Relaxed structures: Fm-3m Pt(100) on Pnma ZrPtGe(100)

4 cells of Pt(100) on 1 of ZrPtGe(100), with [001] along [010]; the film is strained by +1.1% and −2.4% in the plane and +1.3% along its normal. The learned potential PET-MAD placed the film on the substrate, for up to three pairs of terminations. DFT then relaxed up to 6 Å on each side of the interface, with the rest of the substrate held and the rest of the film rigid, and the same atoms of each slab alone.

The interface (8 Ge, 32 Pt and 8 Zr atoms), relaxed in r2SCAN+rVV10:
48
Lattice="3.9774 0 0 0 7.6849 0 0 0 38.4" pbc="T T F"
Ge 2.986 2.734 7.236
Pt 0.993 4.283 7.36
Ge 0.994 6.88 7.537
Pt 2.982 0.495 8.444
Zr 2.986 5.322 9.003
Zr 0.994 2.364 9.345
Pt 0.997 7.16 10.248
Ge 2.984 0.924 10.917
Ge 0.994 4.738 10.969
Pt 2.984 3.332 11.616
Zr 2.983 6.282 12.407
Zr 0.994 1.403 12.77
Pt 0.994 4.336 13.552
Ge 2.983 2.908 14.204
Ge 0.994 6.748 14.301
Pt 2.982 0.481 14.933
Zr 2.982 5.231 15.753
Zr 0.993 2.426 16.1
Pt 0.993 7.137 16.914
Ge 2.981 0.908 17.506
Ge 0.992 4.723 17.668
Pt 2.981 3.36 18.238
Zr 2.98 6.248 19.186
Zr 0.991 1.353 19.417
Pt 0.99 6.569 21.003
Pt 2.978 0.809 21.227
Pt 2.978 4.609 21.209
Pt 0.988 2.792 21.467
Pt 2.977 6.596 23.202
Pt 0.988 0.763 23.282
Pt 2.976 2.746 23.337
Pt 0.988 4.775 23.276
Pt 0.987 2.757 25.239
Pt 2.975 4.698 25.243
Pt 2.975 0.81 25.259
Pt 0.986 6.604 25.269
Pt 0.986 0.834 27.215
Pt 2.974 2.755 27.215
Pt 0.986 4.676 27.215
Pt 2.974 6.597 27.215
Pt 2.973 0.834 29.198
Pt 0.984 2.755 29.198
Pt 2.973 4.676 29.198
Pt 0.984 6.598 29.198
Pt 0.983 0.835 31.132
Pt 2.971 2.756 31.132
Pt 0.983 4.677 31.132
Pt 2.971 6.599 31.132

The slab of Pnma ZrPtGe(100) alone (8 Ge, 8 Pt and 8 Zr atoms), relaxed in r2SCAN+rVV10:
24
Lattice="3.9774 0 0 0 7.6849 0 0 0 25.6" pbc="T T F"
Ge 2.986 2.734 6.836
Pt 0.993 4.283 6.96
Ge 0.994 6.88 7.137
Pt 2.982 0.495 8.045
Zr 2.986 5.322 8.604
Zr 0.994 2.364 8.946
Pt 0.997 7.16 9.848
Ge 2.984 0.924 10.518
Ge 0.994 4.738 10.57
Pt 2.984 3.332 11.216
Zr 2.983 6.282 12.008
Zr 0.994 1.403 12.37
Pt 0.994 4.336 13.153
Ge 2.983 2.912 13.795
Ge 0.995 6.748 13.895
Pt 2.984 0.491 14.547
Zr 2.983 5.218 15.364
Zr 0.995 2.435 15.678
Pt 0.995 7.169 16.454
Ge 2.983 0.875 17.139
Ge 0.994 4.76 17.423
Pt 2.983 3.323 17.879
Zr 2.983 6.236 18.566
Zr 0.994 1.708 18.819

The strained slab of Fm-3m Pt(100) alone (24 Pt atoms), relaxed in r2SCAN+rVV10:
24
Lattice="3.9774 0 0 0 7.6849 0 0 0 23.04" pbc="T T F"
Pt 2.97 0.819 6.653
Pt 0.982 2.74 6.653
Pt 2.97 4.662 6.653
Pt 0.982 6.583 6.653
Pt 0.982 0.819 8.572
Pt 2.971 2.74 8.572
Pt 0.982 4.661 8.572
Pt 2.971 6.582 8.572
Pt 2.971 0.819 10.536
Pt 0.982 2.74 10.536
Pt 2.971 4.661 10.536
Pt 0.982 6.582 10.536
Pt 0.983 0.819 12.508
Pt 2.971 2.74 12.508
Pt 0.983 4.661 12.508
Pt 2.971 6.582 12.508
Pt 2.97 0.819 14.491
Pt 0.981 2.74 14.491
Pt 2.97 4.662 14.491
Pt 0.981 6.583 14.491
Pt 0.98 0.82 16.425
Pt 2.969 2.741 16.425
Pt 0.98 4.662 16.425
Pt 2.969 6.584 16.425

The interface (8 Ge, 32 Pt and 8 Zr atoms), relaxed in r2SCAN+rVV10:
48
Lattice="3.9774 0 0 0 7.6849 0 0 0 38.4" pbc="T T F"
Zr 0.994 1.4 7.122
Ge 2.982 2.871 7.977
Pt 0.993 4.299 8.152
Ge 0.993 6.72 8.201
Pt 2.984 0.449 9.126
Zr 2.982 5.329 9.82
Zr 0.994 2.375 10.192
Pt 0.996 7.194 11.006
Ge 2.984 0.923 11.68
Ge 0.993 4.757 11.747
Pt 2.983 3.349 12.4
Zr 2.983 6.282 13.183
Zr 0.994 1.403 13.546
Pt 0.994 4.336 14.328
Ge 2.983 2.894 15.017
Ge 0.994 6.766 15.072
Pt 2.982 0.48 15.719
Zr 2.982 5.228 16.488
Zr 0.994 2.409 16.903
Pt 0.993 7.246 17.671
Ge 2.982 1.156 18.446
Ge 0.992 4.721 18.365
Pt 2.981 3.518 19.25
Zr 2.98 6.467 19.66
Pt 2.98 1.072 21.039
Pt 0.991 2.926 21.223
Pt 0.99 6.793 21.448
Pt 2.978 4.82 21.621
Pt 0.989 0.984 23.333
Pt 2.977 2.76 23.312
Pt 2.978 6.812 23.435
Pt 0.988 4.774 23.451
Pt 2.976 4.782 25.346
Pt 2.976 0.975 25.387
Pt 0.987 2.858 25.353
Pt 0.987 6.73 25.381
Pt 0.986 0.962 27.328
Pt 2.975 2.883 27.328
Pt 0.986 4.804 27.328
Pt 2.975 6.725 27.328
Pt 2.973 0.962 29.311
Pt 0.985 2.883 29.311
Pt 2.973 4.804 29.311
Pt 0.985 6.725 29.311
Pt 0.983 0.963 31.245
Pt 2.972 2.884 31.245
Pt 0.983 4.805 31.245
Pt 2.972 6.726 31.245

The slab of Pnma ZrPtGe(100) alone (8 Ge, 8 Pt and 8 Zr atoms), relaxed in r2SCAN+rVV10:
24
Lattice="3.9774 0 0 0 7.6849 0 0 0 25.6" pbc="T T F"
Zr 0.994 1.4 6.549
Ge 2.982 2.871 7.404
Pt 0.993 4.299 7.579
Ge 0.993 6.72 7.627
Pt 2.984 0.449 8.552
Zr 2.982 5.329 9.246
Zr 0.994 2.375 9.618
Pt 0.996 7.194 10.432
Ge 2.984 0.923 11.106
Ge 0.993 4.757 11.173
Pt 2.983 3.349 11.827
Zr 2.983 6.282 12.609
Zr 0.994 1.403 12.972
Pt 0.994 4.336 13.754
Ge 2.983 2.915 14.415
Ge 0.994 6.76 14.476
Pt 2.983 0.458 15.163
Zr 2.983 5.278 15.954
Zr 0.994 2.337 16.308
Pt 0.994 7.195 17.11
Ge 2.983 0.953 17.883
Pt 2.983 3.377 17.971
Ge 0.994 4.736 18.201
Zr 2.983 6.248 18.985
